Relaxed structures: P-31c Ti6O(10-10) on Fm-3m K2S(111)

1 cell of Ti6O(10-10) on 2 of K2S(111), with [1-210] along [10-1]; the film is strained by +2.2% and −4.4% in the plane and −0.1% along its normal. The learned potential PET-MAD placed the film on the substrate, for up to three pairs of terminations. DFT then relaxed up to 6 Å on each side of the interface, with the rest of the substrate held and the rest of the film rigid, and the same atoms of each slab alone.

The interface (20 K, 6 O, 10 S and 36 Ti atoms), relaxed in r2SCAN+rVV10:
72
Lattice="5.2082 0 0 0 9.0208 0 0 0 46.08" pbc="T T F"
K 2.608 1.509 6.537
K 0.004 6.019 6.537
S 0.006 3.012 7.589
S 2.61 7.523 7.589
K 0.011 0.009 8.67
K 2.615 4.52 8.67
K 5.204 3.005 10.79
K 2.6 7.516 10.79
S 0 0 11.832
S 2.604 4.51 11.832
K 2.604 1.503 12.895
K 0 6.014 12.895
K 0 0 15.021
K 2.604 4.51 15.021
S 2.604 1.503 16.084
S 0 6.014 16.084
K 0 3.007 17.147
K 2.604 7.517 17.147
K 2.604 1.503 19.274
K 0 6.014 19.274
S 0 3.007 20.337
S 2.604 7.517 20.337
K 2.629 4.55 21.226
K 5.197 8.993 21.282
K 0.11 3.253 23.47
K 2.58 7.439 23.676
K 2.538 1.467 24.175
S 2.756 4.535 24.345
S 5.146 0.074 24.4
K 0.052 6.058 25.566
Ti 5.019 1.31 26.616
Ti 3.151 3.55 26.584
Ti 0.702 3.599 27.933
O 4.176 4.713 27.852
Ti 2.34 1.327 27.96
Ti 2.586 5.932 28.132
Ti 0.588 8.047 28.147
Ti 3.3 3.524 29.389
Ti 5.03 5.85 29.423
O 1.601 0.184 29.476
Ti 5.096 1.382 29.454
Ti 3.377 8.113 29.489
Ti 2.44 1.39 30.929
Ti 0.738 3.552 30.935
Ti 2.479 5.87 30.934
Ti 0.763 8.031 30.943
Ti 5.025 1.371 32.408
Ti 3.335 3.564 32.409
O 1.605 4.707 32.41
Ti 5.074 5.842 32.406
Ti 3.397 8.051 32.4
O 4.209 0.197 33.884
Ti 2.471 1.335 33.884
Ti 0.795 3.537 33.891
Ti 2.421 5.881 33.883
Ti 0.73 8.071 33.879
Ti 3.377 3.522 35.325
Ti 5.008 5.876 35.34
Ti 5.081 1.354 35.352
Ti 3.381 8.066 35.355
Ti 0.72 3.573 36.781
O 4.17 4.678 36.809
Ti 2.483 5.869 36.781
Ti 0.803 8.032 36.819
Ti 2.46 1.377 36.856
Ti 0.013 1.394 38.199
Ti 3.147 3.594 38.215
Ti 4.993 5.81 38.295
Ti 3.391 8.171 38.253
O 1.646 0.204 38.357
Ti 2.453 5.984 39.56
Ti 0.73 8.002 39.606

The strained slab of P-31c Ti6O(10-10) alone (6 O and 36 Ti atoms), relaxed in r2SCAN+rVV10:
42
Lattice="5.2082 0 0 0 9.0208 0 0 0 25.92" pbc="T T F"
Ti 5.095 1.52 6.537
Ti 3.301 3.493 6.476
Ti 0.796 3.759 7.742
O 4.236 4.753 7.7
Ti 2.365 1.348 7.77
Ti 2.688 6.011 7.85
Ti 0.607 8.055 7.932
Ti 3.342 3.563 9.208
O 1.613 0.214 9.283
Ti 5.144 1.444 9.256
Ti 5.05 5.893 9.285
Ti 3.392 8.161 9.302
Ti 2.47 1.421 10.744
Ti 2.467 5.907 10.713
Ti 0.762 3.585 10.765
Ti 0.774 8.089 10.756
Ti 5.042 1.413 12.22
Ti 3.351 3.606 12.221
O 1.621 4.75 12.222
Ti 5.091 5.885 12.218
Ti 3.414 8.094 12.212
O 4.225 0.24 13.695
Ti 2.487 1.377 13.696
Ti 0.812 3.579 13.702
Ti 2.437 5.924 13.695
Ti 0.746 8.113 13.691
Ti 3.393 3.565 15.137
Ti 5.098 1.396 15.164
Ti 5.025 5.918 15.152
Ti 3.398 8.108 15.167
Ti 0.737 3.616 16.592
O 4.186 4.72 16.621
Ti 2.499 5.912 16.593
Ti 0.819 8.075 16.631
Ti 2.476 1.419 16.668
Ti 0.029 1.436 18.011
Ti 3.163 3.636 18.027
Ti 5.009 5.853 18.107
Ti 3.408 8.214 18.065
O 1.662 0.246 18.169
Ti 2.469 6.027 19.372
Ti 0.746 8.045 19.418

The interface (20 K, 6 O, 10 S and 36 Ti atoms), relaxed in r2SCAN+rVV10:
72
Lattice="5.2082 0 0 0 9.0208 0 0 0 46.08" pbc="T T F"
K 2.608 1.509 6.99
K 0.004 6.019 6.99
S 0.006 3.012 8.042
S 2.61 7.523 8.042
K 0.011 0.009 9.123
K 2.615 4.52 9.123
K 5.204 3.005 11.243
K 2.6 7.516 11.243
S 0 0 12.285
S 2.604 4.51 12.285
K 2.604 1.503 13.348
K 0 6.014 13.348
K 0 0 15.474
K 2.604 4.51 15.474
S 2.604 1.503 16.537
S 0 6.014 16.537
K 0 3.007 17.6
K 2.604 7.517 17.6
K 2.604 1.503 19.726
K 0 6.014 19.726
S 0 3.007 20.79
S 2.604 7.517 20.79
K 5.2 0.002 21.731
K 2.616 4.488 21.697
K 0.012 2.998 23.87
K 2.771 7.361 23.867
S 2.852 4.43 24.833
K 2.224 1.547 25.205
K 0.364 5.929 25.399
S 4.755 0.022 25.505
Ti 3.216 3.99 27.339
Ti 3.054 8.457 27.412
Ti 5.051 1.426 27.642
O 1.432 7.35 27.575
Ti 4.91 6.547 28.069
O 4.219 2.847 28.816
Ti 0.723 3.969 28.839
Ti 2.506 1.71 28.943
Ti 2.369 6.139 28.861
Ti 0.991 8.568 29.23
Ti 3.634 8.447 30.234
Ti 3.374 4.044 30.315
Ti 5.064 1.779 30.491
Ti 0.059 6.096 30.56
Ti 2.518 1.624 31.858
Ti 0.944 4.008 31.911
Ti 2.632 6.223 31.919
O 4.34 7.361 31.883
Ti 0.825 8.531 31.933
Ti 0.022 1.713 33.376
O 1.76 2.851 33.376
Ti 3.489 3.998 33.372
Ti 5.181 6.187 33.376
Ti 3.555 8.532 33.383
Ti 2.595 1.686 34.846
Ti 2.584 6.178 34.816
Ti 0.943 8.541 34.809
Ti 0.933 4.016 34.852
Ti 5.183 1.681 36.326
Ti 3.559 4.01 36.314
Ti 0.04 6.225 36.293
O 1.761 7.361 36.278
Ti 3.474 8.503 36.292
Ti 2.636 1.681 37.763
Ti 0.887 4.02 37.765
Ti 2.627 6.206 37.753
Ti 0.9 8.505 37.764
O 4.368 2.848 37.869
Ti 0.163 1.661 39.182
Ti 3.364 4.034 39.179
Ti 0.153 6.217 39.178
Ti 3.379 8.493 39.17

The strained slab of P-31c Ti6O(10-10) alone (6 O and 36 Ti atoms), relaxed in r2SCAN+rVV10:
42
Lattice="5.2082 0 0 0 9.0208 0 0 0 25.6" pbc="T T F"
Ti 0.226 1.701 7.045
Ti 3.281 3.918 7.045
Ti 0.174 6.178 7.012
O 1.755 7.321 6.967
Ti 3.337 8.463 7.016
Ti 2.678 6.146 8.345
Ti 0.832 8.493 8.345
O 4.357 2.81 8.354
Ti 2.6 1.642 8.471
Ti 0.906 3.979 8.469
Ti 5.179 1.637 9.89
Ti 3.536 3.982 9.891
Ti 0.056 6.189 9.907
Ti 3.45 8.453 9.909
Ti 2.566 1.62 11.385
Ti 0.941 3.998 11.381
Ti 2.646 6.15 11.367
O 4.358 7.32 11.367
Ti 0.859 8.493 11.37
Ti 3.482 3.956 12.848
Ti 0.015 1.672 12.853
O 1.754 2.809 12.852
Ti 5.174 6.146 12.852
Ti 3.548 8.491 12.859
Ti 2.588 1.644 14.322
Ti 0.926 3.975 14.328
Ti 2.578 6.136 14.292
Ti 0.936 8.5 14.285
Ti 5.176 1.64 15.802
Ti 3.552 3.969 15.79
Ti 0.033 6.183 15.769
O 1.755 7.32 15.754
Ti 3.468 8.462 15.768
Ti 2.629 1.639 17.239
Ti 0.881 3.979 17.241
Ti 2.62 6.165 17.229
Ti 0.893 8.464 17.239
O 4.362 2.807 17.345
Ti 3.372 8.451 18.646
Ti 0.156 1.619 18.659
Ti 3.357 3.993 18.655
Ti 0.147 6.176 18.654
